Relaxed structures: F-43m InSb(110) on Pm-3m CsPbCl3(110)

3 cells of InSb(110) on 2 of CsPbCl3(110), with [1-1-2] along [1-10]; the film is strained by −0.5% and −0.5% in the plane and +0.5% along its normal. The learned potential PET-MAD placed the film on the substrate, for up to three pairs of terminations. DFT then relaxed up to 6 Å on each side of the interface, with the rest of the substrate held and the rest of the film rigid, and the same atoms of each slab alone.

The interface (30 Cl, 10 Cs, 30 In, 10 Pb and 30 Sb atoms), relaxed in r2SCAN+rVV10:
110
Lattice="0 7.9551 0 -11.2503 0 0 0 0 56" pbc="T T F"
Cl -8.445 6.743 7.287
Cl -2.82 6.743 7.287
Pb -8.446 4.307 8.38
Pb -2.821 4.307 8.38
Cl -5.628 4.157 8.813
Cl -0.002 4.157 8.813
Cs -5.63 0.031 8.887
Cs -0.005 0.031 8.887
Cl -8.446 1.853 10.299
Cl -2.82 1.853 10.299
Cl -8.435 5.548 10.764
Cl -2.81 5.548 10.764
Pb -8.438 0 12.442
Cl -5.625 0 12.442
Pb -2.813 0 12.442
Cl 0 0 12.442
Cs -5.625 3.978 12.442
Cs 0 3.978 12.442
Cl -8.438 1.989 14.431
Cl -2.813 1.989 14.431
Cl -8.438 5.966 14.431
Cl -2.813 5.966 14.431
Cs -5.625 0 16.42
Cs 0 0 16.42
Pb -8.438 3.978 16.42
Cl -5.625 3.978 16.42
Pb -2.813 3.978 16.42
Cl 0 3.978 16.42
Cl -8.438 1.989 18.408
Cl -2.813 1.989 18.408
Cl -8.438 5.966 18.408
Cl -2.813 5.966 18.408
Pb -8.438 0 20.397
Cl -5.625 0 20.397
Pb -2.813 0 20.397
Cl 0 0 20.397
Cs -5.625 3.978 20.397
Cs 0 3.978 20.397
Cl -2.557 5.703 22.081
Cl -8.619 2.092 22.392
Cl -2.771 2 22.507
Cl -8.706 5.893 22.518
Cs -0.115 0.13 23.779
Cs -5.907 0.288 23.882
Cl -5.579 3.967 23.883
Pb -2.878 4.279 24.65
Pb -8.318 3.968 24.658
Cl -3.127 7.149 25.264
Cl -11.191 3.152 25.594
Cl -7.493 6.173 26.127
Sb -7.53 1.961 27.262
Sb -11.126 7.083 27.375
Sb -3.818 4.409 27.623
In -10.315 1.803 27.809
In -2.614 6.932 27.905
In -6.597 4.53 27.996
In -6.677 0.805 29.778
Sb -3.85 0.609 29.868
Sb -0.06 3.354 29.928
In -10.42 6.045 29.864
In -2.866 3.231 29.969
Sb -7.615 6.097 30.037
In -10.396 2 32.219
Sb -7.577 1.99 32.22
Sb -3.827 4.642 32.22
In -6.646 4.652 32.219
In -2.896 7.304 32.219
Sb -0.077 7.294 32.22
In -6.646 0.674 34.539
Sb -3.827 0.664 34.539
In -2.896 3.326 34.539
Sb -0.077 3.316 34.539
In -10.396 5.978 34.539
Sb -7.577 5.968 34.539
In -10.396 2 36.858
Sb -7.577 1.99 36.859
Sb -3.827 4.642 36.859
In -6.646 4.652 36.858
In -2.896 7.304 36.858
Sb -0.077 7.294 36.859
In -6.646 0.674 39.178
Sb -3.827 0.664 39.178
In -2.896 3.326 39.178
Sb -0.077 3.316 39.178
In -10.396 5.978 39.178
Sb -7.577 5.968 39.178
In -10.396 2 41.497
Sb -7.577 1.99 41.498
Sb -3.827 4.642 41.498
In -6.646 4.652 41.497
In -2.896 7.304 41.497
Sb -0.077 7.294 41.498
In -6.646 0.674 43.816
Sb -3.827 0.664 43.817
In -2.896 3.326 43.816
Sb -0.077 3.316 43.817
In -10.396 5.978 43.816
Sb -7.577 5.968 43.817
Sb -7.598 2.031 46.102
Sb -3.848 4.683 46.102
Sb -0.098 7.335 46.102
In -10.423 2.048 46.196
In -6.673 4.7 46.196
In -2.923 7.352 46.196
In -6.375 0.282 47.894
In -2.625 2.933 47.894
In -10.125 5.585 47.894
Sb -3.708 0.489 48.712
Sb -11.208 3.14 48.712
Sb -7.458 5.792 48.712

The strained slab of F-43m InSb(110) alone (30 In and 30 Sb atoms), relaxed in r2SCAN+rVV10:
60
Lattice="0 7.9551 0 -11.2503 0 0 0 0 34.56" pbc="T T F"
Sb -7.46 1.824 6.574
Sb -3.711 4.475 6.574
Sb -11.211 7.128 6.575
In -10.132 1.625 7.402
In -6.383 4.277 7.402
In -2.633 6.928 7.402
In -6.691 0.747 9.09
In -2.941 3.399 9.09
In -10.441 6.05 9.09
Sb -3.864 0.725 9.201
Sb -0.114 3.376 9.201
Sb -7.614 6.028 9.202
In -10.403 2.016 11.479
Sb -7.584 2.006 11.48
In -6.653 4.668 11.479
Sb -3.834 4.658 11.48
In -2.903 7.32 11.479
Sb -0.084 7.31 11.48
In -6.653 0.69 13.799
Sb -3.834 0.68 13.799
In -2.903 3.342 13.799
Sb -0.084 3.332 13.799
In -10.403 5.994 13.799
Sb -7.584 5.984 13.799
In -10.403 2.016 16.118
Sb -7.584 2.006 16.119
In -6.653 4.668 16.118
Sb -3.834 4.658 16.119
In -2.903 7.32 16.118
Sb -0.084 7.31 16.119
In -6.653 0.69 18.437
Sb -3.834 0.68 18.438
In -2.903 3.342 18.437
Sb -0.084 3.332 18.438
In -10.403 5.994 18.437
Sb -7.584 5.984 18.438
In -10.403 2.016 20.757
Sb -7.584 2.006 20.757
In -6.653 4.668 20.757
Sb -3.834 4.658 20.757
In -2.903 7.32 20.757
Sb -0.084 7.31 20.757
In -6.653 0.69 23.076
Sb -3.834 0.68 23.077
In -2.903 3.342 23.076
Sb -0.084 3.332 23.077
In -10.403 5.994 23.076
Sb -7.584 5.984 23.077
Sb -7.605 2.047 25.361
Sb -3.855 4.699 25.361
Sb -0.105 7.351 25.361
In -10.43 2.064 25.456
In -6.68 4.716 25.456
In -2.93 7.368 25.456
In -6.383 0.298 27.153
In -2.632 2.949 27.153
In -10.133 5.601 27.153
Sb -3.715 0.505 27.972
Sb -11.215 3.156 27.972
Sb -7.465 5.808 27.972
